Relaxed structures from a DFT study of these cases:
- bis(ethylcyclopentadienyl)ruthenium adsorbed on a full inhibitor layer of (dimethylamino)trimethylsilane (bound by SiMe3(NMe2) → SiC5H14N* + ½ H2; 2.0 per nm²) on bare Mo(110)
- the reaction Ru(EtCp)2 → C14H17Ru* + H* (by C-H scission; Ru(EtCp)2 = bis(ethylcyclopentadienyl)ruthenium) at a full inhibitor layer of (dimethylamino)trimethylsilane (bound by SiMe3(NMe2) → SiC5H14N* + ½ H2; 2.0 per nm²) on bare Mo(110)
- the reaction [C5H14NSi]* + Ru(EtCp)2 → EtCp* + [C5H14NSi]Ru(EtCp)* (Ru(EtCp)2 = bis(ethylcyclopentadienyl)ruthenium) at a full inhibitor layer of (dimethylamino)trimethylsilane (bound by SiMe3(NMe2) → SiC5H14N* + ½ H2; 2.0 per nm²) on bare Mo(110)
- bis(ethylcyclopentadienyl)ruthenium adsorbed on a full inhibitor layer of (dimethylamino)trimethylsilane (bound by SiMe3(NMe2) → SiC5H14N* + ½ H2; 2.0 per nm²), less one molecule per cell, on bare Mo(110)
- the reaction Ru(EtCp)2 → C14H17Ru* + H* (by C-H scission; Ru(EtCp)2 = bis(ethylcyclopentadienyl)ruthenium) at a full inhibitor layer of (dimethylamino)trimethylsilane (bound by SiMe3(NMe2) → SiC5H14N* + ½ H2; 2.0 per nm²), less one molecule per cell, on bare Mo(110)

They can include metastable forms and reference structures, such as a clean host or a free molecule. Learned potentials proposed many of the starting structures, and made any amorphous part.

A slab (C29H60Mo88N3RuSi3), relaxed in r2SCAN+rVV10 with the first 44 atoms held:
184
Lattice="12.9631 0 0 -6.1003 11.8623 0 0 0 30" pbc="T T F"
Mo 6.482 0 6
Mo 9.15 0.539 6
Mo 11.819 1.078 6
Mo 1.525 1.618 6
Mo 4.194 2.157 6
Mo 6.863 2.696 6
Mo 9.532 3.235 6
Mo -0.762 3.774 6
Mo 1.906 4.314 6
Mo 4.575 4.853 6
Mo 7.244 5.392 6
Mo -3.05 5.931 6
Mo -0.381 6.47 6
Mo 2.288 7.01 6
Mo 4.957 7.549 6
Mo 7.625 8.088 6
Mo -2.669 8.627 6
Mo 0 9.166 6
Mo 2.669 9.706 6
Mo 5.338 10.245 6
Mo -4.957 10.784 6
Mo -2.288 11.323 6
Mo 0 0 8.223
Mo 2.669 0.539 8.223
Mo 5.338 1.078 8.223
Mo 8.007 1.618 8.223
Mo 10.676 2.157 8.223
Mo 0.381 2.696 8.223
Mo 3.05 3.235 8.223
Mo 5.719 3.774 8.223
Mo 8.388 4.314 8.223
Mo -1.906 4.853 8.223
Mo 0.763 5.392 8.223
Mo 3.431 5.931 8.223
Mo 6.1 6.47 8.223
Mo 8.769 7.01 8.223
Mo -1.525 7.549 8.223
Mo 1.144 8.088 8.223
Mo 3.813 8.627 8.223
Mo 6.482 9.166 8.223
Mo -3.813 9.706 8.223
Mo -1.144 10.245 8.223
Mo 1.525 10.784 8.223
Mo 4.194 11.323 8.223
Mo 6.834 2.699 10.443
Mo 1.899 4.303 10.446
Mo 4.572 4.853 10.442
Mo 7.243 5.391 10.449
Mo 7.636 8.096 10.444
Mo -2.663 8.629 10.448
Mo -2.287 11.314 10.449
Mo 6.489 0.016 10.471
Mo 9.142 0.543 10.472
Mo 11.818 1.097 10.454
Mo 1.527 1.626 10.468
Mo 4.19 2.119 10.461
Mo 9.504 3.214 10.473
Mo -0.768 3.771 10.468
Mo -3.032 5.949 10.468
Mo -0.376 6.473 10.482
Mo 2.31 7.026 10.472
Mo 4.963 7.545 10.453
Mo -0.021 9.151 10.476
Mo 2.679 9.72 10.452
Mo 5.319 10.221 10.483
Mo -4.941 10.808 10.456
Mo 3.472 5.95 12.545
Mo 6.105 6.479 12.545
Mo 8.768 7.027 12.526
Mo 0.012 0.026 12.583
Mo 5.335 1.055 12.586
Mo 10.692 2.155 12.621
Mo 3.028 3.279 12.567
Mo 5.708 3.785 12.588
Mo 8.372 4.306 12.569
Mo -1.948 4.815 12.568
Mo 0.735 5.39 12.625
Mo 1.177 8.099 12.563
Mo 6.54 9.207 12.563
Mo -3.782 9.721 12.572
Mo -1.127 10.203 12.589
Mo 1.538 10.718 12.627
Mo 4.246 11.358 12.584
Mo 2.63 0.532 12.734
Mo 0.396 2.69 12.671
Mo 8.003 1.626 12.794
Mo 3.86 8.635 12.843
Mo -1.511 7.533 12.85
H 6.322 2.239 13.692
C 0.315 7.161 14.431
C 3.188 10.379 14.375
C 1.583 3.442 14.474
H 2.706 3.692 14.514
H 1.187 7.856 14.627
H 2.112 10.643 14.615
H 3.726 11.347 14.611
H 0.724 6.148 14.68
H 9.732 5.042 14.783
H 6.112 6.726 14.815
H 3.982 5.759 14.905
C 8.502 1.606 14.964
H 1.184 4.347 14.967
H 4.694 0.238 15.116
H -1.469 5.015 15.063
H 8.506 7.215 15.072
H 6.361 8.475 15.094
N 2.644 0.76 15.186
H 10.364 2.831 15.199
N -2.368 6.931 15.178
N 4.346 7.814 15.188
H 4.39 1.962 15.338
H -1.474 9.897 15.342
H -3.314 10.54 15.349
C -2.415 5.478 15.383
C 5.774 7.604 15.396
H 12.304 0.986 15.504
H 5.417 3.952 15.466
H 7.595 5.483 15.48
H 2.582 6.683 15.523
H -4.955 11.156 15.483
C 4.045 0.968 15.618
C 3.66 6.578 15.579
H -3.543 8.626 15.584
C 9.625 2.18 15.658
C -3.6 7.544 15.675
H 6.892 0.301 15.834
Si 1.58 2.109 15.759
Si -0.842 7.572 15.812
Si 3.749 9.367 15.824
C -3.92 11.346 15.763
C 7.809 0.852 15.997
H 5.918 10.543 15.994
C -0.975 9.388 16.169
H 0.023 9.82 16.247
C -0.095 1.51 16.277
C 6.071 4.105 16.318
C 7.228 4.937 16.333
H -2.598 5.196 16.427
H 6.001 7.359 16.445
H -0.664 2.412 16.525
H 3.94 6.264 16.595
H 4.156 0.837 16.704
Ru 7.835 2.888 16.7
H 9.163 7.269 16.721
H 1.696 8.257 16.701
C 5.136 10.251 16.697
H -3.819 11.339 16.861
C 9.651 1.762 17.025
H 3.222 3.421 17.137
C 2.434 8.959 17.079
H -1.516 9.594 17.097
H 4.74 11.168 17.14
H -0.049 0.892 17.178
H -0.148 5.626 17.239
C 8.515 0.925 17.255
C 2.323 2.833 17.331
C -0.455 6.661 17.413
H 1.909 9.856 17.401
H 5.582 9.646 17.49
C 5.952 3.505 17.609
C 7.813 4.864 17.633
H 10.392 2.024 17.767
H 1.583 3.507 17.775
H 5.179 2.822 17.926
H 8.696 5.386 17.969
H 0.338 7.156 17.976
H 2.9 8.505 17.959
H 0.251 11.127 18.036
H 2.564 2.08 18.087
H -1.34 6.637 18.058
C 7.03 3.969 18.431
C 8.193 0.292 18.576
H 6.116 0.874 18.695
H 2.689 11.242 18.703
C 0.619 11.831 18.783
H 8.532 0.97 19.366
H 9.35 3.229 19.74
H 0.449 11.391 19.767
C 7.231 3.649 19.879
H 6.895 2.625 20.064
H 8.985 4.862 20.294
C 8.668 3.819 20.356
H 6.574 4.292 20.478
H 8.776 3.503 21.394

A slab (C15H42Mo88N3Si3), relaxed in r2SCAN+rVV10 with the first 44 atoms held:
151
Lattice="12.9631 0 0 -6.1003 11.8623 0 0 0 25" pbc="T T F"
Mo 6.482 0 6
Mo 9.15 0.539 6
Mo 11.819 1.078 6
Mo 1.525 1.618 6
Mo 4.194 2.157 6
Mo 6.863 2.696 6
Mo 9.532 3.235 6
Mo -0.762 3.774 6
Mo 1.906 4.314 6
Mo 4.575 4.853 6
Mo 7.244 5.392 6
Mo -3.05 5.931 6
Mo -0.381 6.47 6
Mo 2.288 7.01 6
Mo 4.957 7.549 6
Mo 7.625 8.088 6
Mo -2.669 8.627 6
Mo 0 9.166 6
Mo 2.669 9.706 6
Mo 5.338 10.245 6
Mo -4.957 10.784 6
Mo -2.288 11.323 6
Mo 0 0 8.223
Mo 2.669 0.539 8.223
Mo 5.338 1.078 8.223
Mo 8.007 1.618 8.223
Mo 10.676 2.157 8.223
Mo 0.381 2.696 8.223
Mo 3.05 3.235 8.223
Mo 5.719 3.774 8.223
Mo 8.388 4.314 8.223
Mo -1.906 4.853 8.223
Mo 0.763 5.392 8.223
Mo 3.431 5.931 8.223
Mo 6.1 6.47 8.223
Mo 8.769 7.01 8.223
Mo -1.525 7.549 8.223
Mo 1.144 8.088 8.223
Mo 3.813 8.627 8.223
Mo 6.482 9.166 8.223
Mo -3.813 9.706 8.223
Mo -1.144 10.245 8.223
Mo 1.525 10.784 8.223
Mo 4.194 11.323 8.223
Mo 11.829 1.094 10.446
Mo 9.529 3.236 10.446
Mo 1.905 4.293 10.443
Mo 7.629 8.092 10.448
Mo -2.692 8.631 10.434
Mo 6.478 0 10.456
Mo 9.146 0.535 10.464
Mo 1.53 1.628 10.469
Mo 4.198 2.128 10.465
Mo 6.857 2.694 10.462
Mo -0.77 3.772 10.457
Mo 4.569 4.845 10.452
Mo 7.237 5.398 10.46
Mo -3.046 5.939 10.468
Mo -0.381 6.467 10.462
Mo 2.303 7.029 10.483
Mo 4.957 7.548 10.459
Mo -0.012 9.161 10.485
Mo 2.675 9.71 10.475
Mo 5.322 10.218 10.482
Mo -4.949 10.804 10.458
Mo -2.285 11.319 10.457
Mo 0.011 0.026 12.58
Mo 5.358 1.08 12.598
Mo 8.016 1.634 12.569
Mo 10.685 2.156 12.6
Mo 3.035 3.283 12.596
Mo 5.708 3.769 12.586
Mo 8.371 4.292 12.594
Mo -1.962 4.78 12.585
Mo 0.694 5.415 12.585
Mo 3.432 5.947 12.556
Mo 6.096 6.484 12.556
Mo 8.797 7.007 12.607
Mo 1.142 8.113 12.633
Mo 6.517 9.196 12.573
Mo -3.791 9.695 12.573
Mo -1.116 10.21 12.573
Mo 4.245 11.375 12.604
Mo 2.658 0.511 12.7
Mo 0.413 2.687 12.689
Mo -1.505 7.506 12.656
Mo 1.535 10.729 12.661
Mo 3.841 8.635 12.863
C -0.069 7.022 14.375
C 3.212 10.425 14.402
C 1.654 3.258 14.545
H 2.764 3.528 14.597
H 0.472 6.038 14.55
H 3.796 11.371 14.645
H 0.713 7.795 14.675
H 2.144 10.731 14.656
H 8.575 6.49 14.819
H 3.616 5.708 14.944
H 5.837 6.412 14.926
H 4.796 0.09 15.019
H 1.223 4.149 15.027
N 2.733 0.565 15.118
H 4.448 1.821 15.237
N 4.199 7.722 15.215
H 6.29 8.12 15.202
H -3.083 10.345 15.232
H 9.698 4.38 15.315
H 12.438 0.62 15.368
H -4.772 10.861 15.37
C 4.136 0.813 15.524
H 2.304 6.808 15.456
C 5.588 7.336 15.487
H -3.703 8.024 15.456
C 3.357 6.579 15.579
C 9.09 6.975 15.695
C -3.75 11.106 15.657
Si 1.632 1.862 15.759
Si 3.711 9.33 15.822
H -0.898 9.507 15.91
N -2.661 6.284 16.022
Si -1.09 7.011 15.993
H 5.997 10.264 16.048
C -0.052 1.191 16.171
C 10.063 4.872 16.236
H -0.708 2.047 16.363
H -1.99 4.356 16.539
H 8.355 6.905 16.513
H 5.733 7.088 16.549
H 1.391 8.776 16.522
H 4.271 0.689 16.606
H 3.539 6.26 16.616
C -1.244 8.765 16.636
C 5.163 10.068 16.724
H 0.148 4.983 16.813
H -3.652 11.078 16.754
H -2.275 9 16.899
H 9.3 4.725 17.012
C 2.294 9.13 17.016
H -0.019 0.579 17.076
C -0.068 5.985 17.194
H 4.863 11.024 17.159
H 3.289 2.986 17.283
C 2.341 2.458 17.399
H 0.892 6.469 17.384
H -0.647 8.876 17.544
H 5.513 9.422 17.532
H 2.06 10.105 17.453
H 1.629 3.155 17.85
H 2.533 8.444 17.833
H 2.492 1.644 18.114
H -0.583 5.873 18.152

A slab (C29H60Mo88N3RuSi3), relaxed in r2SCAN+rVV10 with the first 44 atoms held:
184
Lattice="12.9631 0 0 -6.1003 11.8623 0 0 0 30" pbc="T T F"
Mo 6.482 0 6
Mo 9.15 0.539 6
Mo 11.819 1.078 6
Mo 1.525 1.618 6
Mo 4.194 2.157 6
Mo 6.863 2.696 6
Mo 9.532 3.235 6
Mo -0.762 3.774 6
Mo 1.906 4.314 6
Mo 4.575 4.853 6
Mo 7.244 5.392 6
Mo -3.05 5.931 6
Mo -0.381 6.47 6
Mo 2.288 7.01 6
Mo 4.957 7.549 6
Mo 7.625 8.088 6
Mo -2.669 8.627 6
Mo 0 9.166 6
Mo 2.669 9.706 6
Mo 5.338 10.245 6
Mo -4.957 10.784 6
Mo -2.288 11.323 6
Mo 0 0 8.223
Mo 2.669 0.539 8.223
Mo 5.338 1.078 8.223
Mo 8.007 1.618 8.223
Mo 10.676 2.157 8.223
Mo 0.381 2.696 8.223
Mo 3.05 3.235 8.223
Mo 5.719 3.774 8.223
Mo 8.388 4.314 8.223
Mo -1.906 4.853 8.223
Mo 0.763 5.392 8.223
Mo 3.431 5.931 8.223
Mo 6.1 6.47 8.223
Mo 8.769 7.01 8.223
Mo -1.525 7.549 8.223
Mo 1.144 8.088 8.223
Mo 3.813 8.627 8.223
Mo 6.482 9.166 8.223
Mo -3.813 9.706 8.223
Mo -1.144 10.245 8.223
Mo 1.525 10.784 8.223
Mo 4.194 11.323 8.223
Mo -0.751 3.773 10.424
Mo 4.602 4.865 10.436
Mo 7.259 5.38 10.427
Mo -3.044 5.933 10.441
Mo -0.033 9.179 10.414
Mo 2.656 9.717 10.42
Mo 6.508 0.034 10.472
Mo 9.163 0.54 10.458
Mo 11.834 1.075 10.465
Mo 1.534 1.615 10.458
Mo 4.181 2.137 10.477
Mo 6.866 2.682 10.458
Mo 9.539 3.206 10.464
Mo 1.915 4.321 10.459
Mo -0.395 6.48 10.459
Mo 2.298 7.015 10.461
Mo 4.945 7.536 10.516
Mo 7.599 8.077 10.466
Mo -2.682 8.61 10.471
Mo 5.307 10.223 10.473
Mo -4.949 10.79 10.492
Mo -2.297 11.312 10.452
Mo 3.099 3.264 12.532
Mo 8.395 4.282 12.527
Mo -3.805 9.727 12.545
Mo -1.158 10.25 12.545
Mo 6.816 11.806 12.547
Mo 5.293 1.027 12.588
Mo 10.723 2.206 12.559
Mo 0.392 2.661 12.613
Mo 5.811 3.754 12.632
Mo -1.916 4.899 12.611
Mo 0.798 5.402 12.617
Mo 8.812 6.941 12.589
Mo 1.157 8.121 12.552
Mo 1.52 10.817 12.554
Mo 4.164 11.317 12.584
Mo 6.132 6.383 12.655
Mo -1.552 7.547 12.687
Mo 3.751 8.663 12.729
Mo 6.476 9.087 12.71
Mo 3.46 5.883 12.752
Mo 2.697 0.584 12.924
Mo 8.023 1.592 12.874
C 6.219 2.103 14.385
C 1.959 2.448 14.358
H 0.956 3.003 14.502
C -2.561 6.506 14.5
C 0.943 6.941 14.471
H 7.6 8.835 14.504
H 5.291 1.476 14.563
H 5.843 3.151 14.629
H 2.701 3.269 14.573
H -2.535 5.367 14.558
C 1.878 5.785 14.565
H 9.295 6.725 14.619
Ru 4.984 7.646 14.664
C 1.783 8.157 14.695
H 10.571 0.186 14.89
H 0 6.87 14.987
H -3.577 9.688 15.023
H 10.84 2.58 15.067
H 1.511 4.881 15.052
H -5.085 10.653 15.143
N 8.994 1.537 15.231
C 3.168 6.257 15.161
C 6.821 8.512 15.221
H 1.3 9.012 15.157
H -1.428 10.871 15.317
H 2.919 11.274 15.299
N -3.338 11.747 15.326
H 9.441 3.589 15.443
C 3.024 7.704 15.36
C 9.663 0.263 15.518
C -4.087 10.525 15.541
H 12.55 0.686 15.591
C 9.897 2.62 15.638
H 7.565 6.415 15.598
H -0.765 8.882 15.563
Si 7.32 1.697 15.828
H -0.567 4.785 15.809
H 5.689 10.355 15.803
Si 1.95 1.372 15.853
H 3.5 4.294 15.905
C 6.916 7.228 15.881
C -2.017 11.572 15.914
H 4.616 0.65 15.952
C 5.934 9.326 16.009
C 3.757 5.311 16.204
H 4.845 5.335 16.201
H 0.708 11.111 16.199
Si -1.953 6.827 16.304
H 3.186 8.136 16.347
C 0.213 1.025 16.419
H 7.268 4.086 16.518
C -0.964 8.404 16.524
H 9.996 0.213 16.566
H -4.154 10.248 16.604
H 10.156 2.537 16.706
C -0.902 5.308 16.71
C 6.976 0.138 16.809
H -0.222 1.951 16.807
H -2.1 11.189 16.941
C 7.168 3.124 17.026
C 6.132 7.303 17.049
H -0.003 8.168 16.986
H 3.876 2.42 17.103
C 5.538 8.581 17.141
H 0.192 0.277 17.215
H -1.461 9.132 17.16
C 2.862 2.083 17.326
H -1.461 4.593 17.318
H 9.317 4.852 17.252
H -0.019 5.601 17.282
H 6.117 0.272 17.467
H 6.159 3.088 17.451
N -3.211 6.887 17.501
H 1.74 11.808 17.451
H 2.134 5.454 17.638
C 3.219 5.577 17.606
H 2.307 2.943 17.709
H 5.97 6.503 17.757
H 7.877 3.089 17.855
H 3.444 6.594 17.929
H 3.652 9.283 17.867
C 9.15 5.659 17.963
H -3.134 8.924 18.023
H 2.92 1.343 18.13
H 8.068 5.772 18.082
C 4.661 9.067 18.247
H 5.282 11.149 18.208
H 3.659 4.89 18.334
H 8.287 8.135 18.345
C -3.586 7.993 18.351
H 9.557 5.339 18.937
C 5.205 10.328 18.922
H 4.545 8.273 18.99
H 6.201 10.149 19.332
H -3.278 7.819 19.395
H 4.551 10.647 19.735

A slab (C24H46Mo88N2RuSi2), relaxed in r2SCAN+rVV10 with the first 44 atoms held:
163
Lattice="12.9631 0 0 -6.1003 11.8623 0 0 0 27.5" pbc="T T F"
Mo 6.482 0 6
Mo 9.15 0.539 6
Mo 11.819 1.078 6
Mo 1.525 1.618 6
Mo 4.194 2.157 6
Mo 6.863 2.696 6
Mo 9.532 3.235 6
Mo -0.762 3.774 6
Mo 1.906 4.314 6
Mo 4.575 4.853 6
Mo 7.244 5.392 6
Mo -3.05 5.931 6
Mo -0.381 6.47 6
Mo 2.288 7.01 6
Mo 4.957 7.549 6
Mo 7.625 8.088 6
Mo -2.669 8.627 6
Mo 0 9.166 6
Mo 2.669 9.706 6
Mo 5.338 10.245 6
Mo -4.957 10.784 6
Mo -2.288 11.323 6
Mo 0 0 8.223
Mo 2.669 0.539 8.223
Mo 5.338 1.078 8.223
Mo 8.007 1.618 8.223
Mo 10.676 2.157 8.223
Mo 0.381 2.696 8.223
Mo 3.05 3.235 8.223
Mo 5.719 3.774 8.223
Mo 8.388 4.314 8.223
Mo -1.906 4.853 8.223
Mo 0.763 5.392 8.223
Mo 3.431 5.931 8.223
Mo 6.1 6.47 8.223
Mo 8.769 7.01 8.223
Mo -1.525 7.549 8.223
Mo 1.144 8.088 8.223
Mo 3.813 8.627 8.223
Mo 6.482 9.166 8.223
Mo -3.813 9.706 8.223
Mo -1.144 10.245 8.223
Mo 1.525 10.784 8.223
Mo 4.194 11.323 8.223
Mo 6.472 0.026 10.425
Mo -0.76 3.75 10.417
Mo -0.385 6.473 10.449
Mo 4.962 7.523 10.442
Mo 7.603 8.099 10.439
Mo -0.002 9.189 10.439
Mo 9.145 0.535 10.464
Mo 11.819 1.076 10.472
Mo 1.525 1.621 10.473
Mo 4.186 2.145 10.461
Mo 6.882 2.714 10.472
Mo 9.543 3.234 10.467
Mo 1.907 4.321 10.481
Mo 4.583 4.844 10.453
Mo 7.253 5.394 10.473
Mo 9.892 5.917 10.464
Mo 2.297 7.019 10.473
Mo -2.68 8.616 10.456
Mo 2.669 9.712 10.494
Mo 5.329 10.238 10.463
Mo -4.948 10.797 10.472
Mo -2.289 11.32 10.452
Mo 0.714 5.424 12.541
Mo -1.133 10.224 12.541
Mo 0.014 0.004 12.589
Mo 5.349 1.084 12.572
Mo 8.004 1.636 12.563
Mo 10.687 2.169 12.584
Mo 3.033 3.26 12.591
Mo 5.705 3.792 12.589
Mo -1.923 4.839 12.569
Mo 6.102 6.475 12.574
Mo 8.813 6.963 12.631
Mo -1.521 7.602 12.587
Mo 6.527 9.139 12.576
Mo -3.806 9.686 12.585
Mo 1.492 10.803 12.63
Mo 2.692 0.476 12.693
Mo 0.437 2.66 12.694
Mo 3.461 5.988 12.735
Mo 1.115 8.071 12.699
Mo 3.866 8.628 12.667
Mo 4.194 11.347 12.74
Mo 8.329 4.277 12.79
C -2.553 6.411 14.306
H -1.89 5.473 14.471
C 1.553 6.48 14.474
Ru 2.72 9.648 14.458
C 1.671 2.996 14.589
H 2.784 3.238 14.625
H 10.472 0.201 14.682
H 0.718 5.76 14.677
H -1.879 7.208 14.729
H 5.024 0.181 14.967
C 2.884 6.099 14.998
N 2.919 0.402 15.1
H 1.246 3.862 15.11
H 3.218 5.07 15.075
C 1.295 7.841 15.062
H 12.763 0.007 15.175
H 4.468 1.855 15.226
N 8.473 4.424 15.212
H -2.607 10.235 15.224
H 8.87 2.353 15.329
H 0.28 8.15 15.29
H -4.36 10.512 15.297
C 3.801 11.302 15.306
H 10.31 3.364 15.403
H 6.465 5.08 15.415
H 7.303 7.59 15.424
H 7.915 0.494 15.501
C 4.284 0.811 15.494
H 6.694 3.327 15.498
C -3.389 10.897 15.619
Si 1.685 1.561 15.75
C 9.271 3.284 15.73
Si 9.238 6.001 15.691
C 7.118 4.293 15.794
C 3.318 7.067 15.923
C 0.081 0.668 16.004
C 2.37 8.105 16.003
C 2.576 11.735 15.958
H 12.229 1.388 16.117
H 5.408 6.922 16.101
C 8.03 7.326 16.191
H 5.483 10.087 16.168
C 4.521 10.553 16.322
H 8.627 8.224 16.388
H 4.449 0.679 16.571
H -3.335 10.874 16.719
H 9.232 3.235 16.826
C 4.538 6.945 16.764
H 2.305 8.781 16.846
H 0.107 0.057 16.909
H 7.153 4.337 16.892
H 4.494 4.785 17.027
H -1.852 5.04 17.076
H 7.518 7.06 17.12
H -0.01 10.424 17.057
C -2.696 5.713 17.238
C 2.584 11.308 17.284
H 3.15 2.731 17.428
H 4.642 7.839 17.382
C 2.248 2.117 17.456
C 3.794 10.593 17.506
C 4.53 5.69 17.639
H -2.293 6.677 17.561
H 1.456 2.726 17.903
H 7.119 0.628 18.1
H 2.427 1.277 18.132
H 9.673 5.318 18.067
C 0.347 10.447 18.09
C 1.456 11.496 18.248
H 5.429 5.639 18.258
H 3.66 5.68 18.299
H 0.713 9.448 18.336
H 4.064 10.104 18.434
H -0.5 10.665 18.745
H 1.835 11.471 19.274

A slab (C24H46Mo88N2RuSi2), relaxed in r2SCAN+rVV10 with the first 44 atoms held:
163
Lattice="12.9631 0 0 -6.1003 11.8623 0 0 0 27.5" pbc="T T F"
Mo 6.482 0 6
Mo 9.15 0.539 6
Mo 11.819 1.078 6
Mo 1.525 1.618 6
Mo 4.194 2.157 6
Mo 6.863 2.696 6
Mo 9.532 3.235 6
Mo -0.762 3.774 6
Mo 1.906 4.314 6
Mo 4.575 4.853 6
Mo 7.244 5.392 6
Mo -3.05 5.931 6
Mo -0.381 6.47 6
Mo 2.288 7.01 6
Mo 4.957 7.549 6
Mo 7.625 8.088 6
Mo -2.669 8.627 6
Mo 0 9.166 6
Mo 2.669 9.706 6
Mo 5.338 10.245 6
Mo -4.957 10.784 6
Mo -2.288 11.323 6
Mo 0 0 8.223
Mo 2.669 0.539 8.223
Mo 5.338 1.078 8.223
Mo 8.007 1.618 8.223
Mo 10.676 2.157 8.223
Mo 0.381 2.696 8.223
Mo 3.05 3.235 8.223
Mo 5.719 3.774 8.223
Mo 8.388 4.314 8.223
Mo -1.906 4.853 8.223
Mo 0.763 5.392 8.223
Mo 3.431 5.931 8.223
Mo 6.1 6.47 8.223
Mo 8.769 7.01 8.223
Mo -1.525 7.549 8.223
Mo 1.144 8.088 8.223
Mo 3.813 8.627 8.223
Mo 6.482 9.166 8.223
Mo -3.813 9.706 8.223
Mo -1.144 10.245 8.223
Mo 1.525 10.784 8.223
Mo 4.194 11.323 8.223
Mo 6.472 0.021 10.423
Mo -0.755 3.755 10.42
Mo 4.963 7.513 10.438
Mo 7.602 8.093 10.431
Mo 0 9.195 10.442
Mo 9.143 0.533 10.461
Mo 11.815 1.069 10.468
Mo 1.535 1.625 10.474
Mo 4.184 2.148 10.46
Mo 6.88 2.713 10.469
Mo 9.541 3.231 10.47
Mo 1.915 4.326 10.489
Mo 4.577 4.834 10.465
Mo 7.253 5.388 10.475
Mo 9.893 5.917 10.466
Mo -0.379 6.479 10.453
Mo 2.297 7.02 10.47
Mo -2.677 8.622 10.458
Mo 2.675 9.706 10.491
Mo 5.33 10.231 10.458
Mo -4.946 10.8 10.465
Mo -2.282 11.327 10.452
Mo 0.718 5.444 12.549
Mo -3.797 9.684 12.542
Mo 5.329 1.086 12.558
Mo 7.997 1.631 12.566
Mo 10.674 2.165 12.589
Mo 0.377 2.666 12.619
Mo 5.703 3.773 12.587
Mo -1.923 4.86 12.566
Mo 6.115 6.459 12.574
Mo 8.81 6.959 12.628
Mo -1.513 7.621 12.587
Mo 6.532 9.118 12.56
Mo -1.137 10.251 12.573
Mo 1.492 10.812 12.634
Mo -6.092 11.847 12.573
Mo 2.703 0.507 12.739
Mo 2.984 3.213 12.679
Mo 3.461 5.972 12.733
Mo 1.126 8.087 12.707
Mo 3.873 8.612 12.663
Mo 4.202 11.347 12.732
Mo 8.346 4.259 12.799
C -2.565 6.443 14.297
H -1.895 5.513 14.468
C 1.597 6.505 14.478
Ru 2.763 9.663 14.452
H 10.592 0.203 14.613
C 1.712 3.008 14.599
H 0.66 2.592 14.687
H 0.764 5.788 14.702
H -1.901 7.248 14.719
C 2.931 6.12 15
H -5.023 10.524 15.036
N 2.484 0.236 15.144
H 0.351 0.282 15.133
H 1.618 3.988 15.079
H 3.287 5.092 15.054
C 1.355 7.875 15.068
N 8.587 4.38 15.209
H 9.193 2.357 15.317
H 0.341 8.181 15.304
H -2.689 10.209 15.344
C 3.975 11.266 15.254
H 5.026 2.087 15.384
H 10.527 3.508 15.382
H 6.516 4.787 15.39
H 7.052 7.301 15.361
C -4.926 11.513 15.5
H -1.582 11.579 15.47
H 6.969 3.089 15.574
H 8.133 0.476 15.667
C 9.503 3.325 15.716
Si 9.207 6.021 15.666
C -2.578 11.226 15.74
Si 2.577 1.918 15.815
C 7.264 4.112 15.812
C 3.372 7.08 15.927
H 5.756 10.076 15.936
C 2.439 8.136 16.006
C 2.831 11.71 16.04
C 7.859 7.232 16.091
H 8.321 8.224 16.147
C 4.35 2.341 16.204
C 4.816 10.542 16.196
H 4.434 3.419 16.373
H 5.199 6.138 16.419
H -5.047 11.409 16.586
H 9.48 3.274 16.812
C 4.544 6.91 16.827
H -2.673 11.189 16.836
H 7.29 4.222 16.907
H 5.118 7.839 16.86
H 2.37 8.804 16.856
H 4.681 1.835 17.116
H -1.845 5.279 17.128
H 7.446 6.998 17.077
C -2.758 5.865 17.251
H 0.599 1.822 17.367
C 4.218 10.574 17.446
C 2.991 11.292 17.358
C 1.676 1.969 17.464
H -2.465 6.871 17.568
H 0.391 10.358 17.585
H 1.834 2.96 17.903
H 9.627 5.426 18.069
H 2.058 1.237 18.181
H 3.54 5.602 18.247
C 4.118 6.528 18.248
H 7.623 0.632 18.307
H 4.592 10.091 18.341
C 0.915 10.446 18.541
C 2.004 11.522 18.458
H 3.498 7.31 18.691
H 1.343 9.47 18.778
H 4.991 6.385 18.889
H 0.181 10.687 19.315
H 2.528 11.577 19.417
